Trigonal CuSnPTe from first principles

This crystal was modelled from CuSiAsS (R3m; itself a constructed crystal) by replacing S by Te, then replacing Si by Sn, then replacing As by P.

How was it computed?
The geometry is from r2SCAN (our DFT code, 500 eV cutoff) under symmetry constraints. Values from the hybrid HSE06 (our DFT code) and PBEsol (our DFT code) follow a separate relaxation.

Computing times, on virtual CPUs of a shared AMD EPYC server
Method | k-points | One run
r2SCAN (our DFT code) | 11×11×11 | 88 s on 1 CPU
PBEsol (our DFT code) | 11×11×11 | 66 s on 1 CPU
LAK (VASP) | 11×11×11 | not given
MS-PBEl (VASP) | 11×11×11 | not given
HSE12s (our DFT code) | 9×9×9 | 54 s on 8 CPUs
HSE06 (our DFT code) | 9×9×9 | 60 s on 8 CPUs
One run is the wall time to compute the 4-atom cell from scratch, at fixed geometry with those k-points, plus any analysis of its bands, orbitals and charges, which differs between methods.

The formation energy's elemental references include orthorhombic P. HSE06 tends to make a metal's bands too wide and its moments too large, so a GGA is often nearer to measurement. The density of states is a broadened average over interpolated bands, and can be 20% or more from the value at the Fermi level itself.

Where are the atoms?
data_CuSnPTe
_symmetry_space_group_name_H-M 'R3m'
_symmetry_Int_Tables_number 160
_cell_length_a 4.172
_cell_length_b 4.172
_cell_length_c 20.494
_cell_angle_alpha 90
_cell_angle_beta 90
_cell_angle_gamma 120
loop_
_atom_site_label
_atom_site_fract_x
_atom_site_fract_y
_atom_site_fract_z
Sn1 0 0 0.5034
Te1 0 0 0.6392
Cu1 0 0 0.0115
P1 0 0 0.12

What is known of its stability?
At 0 K, r2SCAN finds no imaginary vibration at the zone centre.

What does the calculation predict?
Formation energy (eV/atom): r2SCAN gives −0.117, HSE06 gives −0.135, PBEsol gives −0.065
Volume per atom (Å³): r2SCAN gives 25.74, HSE06 gives 25.74, PBEsol gives 25.30
Bulk modulus (GPa): PBEsol gives 63
Density of states at E_F (states/eV per atom): r2SCAN gives 0.21, HSE06 gives 0.12, PBEsol gives 0.24
Shear modulus (GPa): PBEsol gives 20
Debye temperature from elasticity (K): PBEsol gives 214

It has no band gap in r2SCAN. It has none in HSE12s or HSE06 either.